Relaxed crystal structures

UIr (I213), relaxed in r2SCAN:
{"group": "I2_13", "cell": {"a": 6.617}, "sites": [["U", "8a", 0.0408, 0.0408, 0.0408], ["Ir", "8a", 0.2906, 0.2906, 0.2906]]}

UOs (I213), relaxed in r2SCAN:
{"group": "I2_13", "cell": {"a": 6.578}, "sites": [["U", "8a", 0.0459, 0.0459, 0.0459], ["Os", "8a", 0.2952, 0.2952, 0.2952]]}

UOs (Pmma), relaxed in r2SCAN:
{"group": "Pmma", "cell": {"a": 4.572, "b": 3.012, "c": 5.167}, "sites": [["U", "2f", 0.25, 0.5, 0.8286], ["Os", "2e", 0.25, 0, 0.3261]]}

U2CoOs (P213), relaxed in r2SCAN:
{"group": "P2_13", "cell": {"a": 6.432}, "sites": [["U", "4a", 0.0377, 0.0377, 0.0377], ["U", "4a", 0.5416, 0.5416, 0.5416], ["Os", "4a", 0.2986, 0.2986, 0.2986], ["Co", "4a", 0.7885, 0.7885, 0.7885]]}

U2ReOs (Pmm2), relaxed in r2SCAN:
{"group": "Pmm2", "cell": {"a": 4.424, "b": 3.11, "c": 5.274}, "sites": [["U", "1b", 0, 0.5, 0.829], ["U", "1d", 0.5, 0.5, 0.1798], ["Os", "1a", 0, 0, 0.3307], ["Re", "1c", 0.5, 0, 0.6841]]}

U2ReIr (Pmm2), relaxed in r2SCAN:
{"group": "Pmm2", "cell": {"a": 4.551, "b": 3.078, "c": 5.231}, "sites": [["U", "1b", 0, 0.5, 0.829], ["U", "1d", 0.5, 0.5, 0.1815], ["Ir", "1a", 0, 0, 0.3401], ["Re", "1c", 0.5, 0, 0.6898]]}

U2CoOs (C2), relaxed in r2SCAN:
{"group": "I2", "cell": {"a": 6.453, "b": 6.44, "c": 6.467, "beta": 91.61}, "sites": [["U", "4c", 0.7911, 0.04, 0.0431], ["U", "4c", 0.7128, 0.4617, 0.0375], ["Os", "4c", 0.0511, 0.2937, 0.2917], ["Co", "4c", 0.4627, 0.2043, 0.2979]]}

U2CoOs (C2), no spin, relaxed in r2SCAN:
{"group": "I2", "cell": {"a": 6.43, "b": 6.424, "c": 6.463, "beta": 91.19}, "sites": [["U", "4c", 0.7903, 0.04, 0.0424], ["U", "4c", 0.7122, 0.4617, 0.0386], ["Os", "4c", 0.0505, 0.2935, 0.2911], ["Co", "4c", 0.4622, 0.2041, 0.2989]]}

U2FeOs (P213), relaxed in r2SCAN:
{"group": "P2_13", "cell": {"a": 6.516}, "sites": [["U", "4a", 0.0454, 0.0454, 0.0454], ["U", "4a", 0.5433, 0.5433, 0.5433], ["Os", "4a", 0.3013, 0.3013, 0.3013], ["Fe", "4a", 0.8005, 0.8005, 0.8005]]}

UCo (I213), relaxed in PBE:
{"group": "I2_13", "cell": {"a": 6.308}, "sites": [["U", "8a", 0.0346, 0.0346, 0.0346], ["Co", "8a", 0.2972, 0.2972, 0.2972]]}
